Relaxed point defects in BiScO4 (Cmmm)

Each is one defect in a periodic cell, named by the atoms that it adds and removes. Nearby atoms may have rearranged, and its site needn't be the most stable one. Unless it was free, the lattice is the bulk crystal's, which may come from another functional.

Bi in place of one Sc atom (Bi13O48Sc11, charge +2), loosely relaxed in r2SCAN:
72
Lattice="6.9916 -6.735 0 6.9916 6.735 0 0 0 9.8472" pbc="T T T"
O 6.98 -4.674 0.005
O 7.004 -2.06 0.002
O 3.496 -1.293 0.002
O 10.488 -1.279 0.002
O 3.5 1.295 0.002
O 7.002 2.061 0.005
Bi 10.486 3.327 0.001
O 6.98 4.675 0.002
Sc 6.992 -3.367 1.641
O 9.133 -3.418 1.641
O 4.854 -3.318 1.641
O 1.381 0.002 1.639
Bi 3.496 -0.002 1.639
O 5.612 0 1.639
O 8.35 0.001 1.639
Sc 10.488 0.001 1.641
O 12.626 0 1.64
O 4.852 3.319 1.641
Sc 6.992 3.368 1.641
O 9.129 3.417 1.641
O 6.98 -4.675 3.277
Bi 10.487 -3.325 3.287
O 7.004 -2.059 3.274
O 3.497 -1.291 3.281
O 10.487 -1.28 3.279
Bi 7.031 0.001 3.311
Bi 13.947 0 3.311
O 3.496 1.293 3.278
O 10.488 1.281 3.278
O 7.003 2.06 3.277
Bi 10.486 3.327 3.279
O 6.982 4.675 3.274
Sc 6.991 -3.367 4.925
O 9.126 -3.402 4.911
O 4.854 -3.33 4.91
O 1.377 0 4.913
O 5.617 0 4.913
O 8.373 0 4.944
Sc 10.488 -0.001 4.938
O 12.604 -0.001 4.943
O 4.858 3.333 4.911
Sc 6.993 3.368 4.925
O 9.13 3.405 4.91
Sc 3.497 0 4.986
O 6.988 -4.667 6.563
Bi 10.487 -3.364 6.562
O 6.994 -2.066 6.562
O 3.496 -1.301 6.569
O 10.487 -1.31 6.564
Bi 0.014 0 6.562
Bi 6.981 0.001 6.564
O 3.497 1.302 6.563
O 10.489 1.31 6.56
O 6.996 2.068 6.563
Bi 10.486 3.365 6.566
O 6.991 4.669 6.562
Sc 3.496 0.002 8.147
Sc 6.992 -3.367 8.2
O 9.127 -3.405 8.216
O 4.856 -3.333 8.219
O 1.375 0.003 8.214
O 5.616 0.001 8.213
O 8.373 0.002 8.181
Sc 10.488 0 8.185
O 12.603 0.001 8.181
O 4.857 3.333 8.216
Sc 6.993 3.368 8.2
O 9.128 3.402 8.219
Bi 10.487 -3.323 9.842
Bi 7.032 0.001 9.813
Bi 13.944 0.001 9.815
O 10.489 1.28 9.846
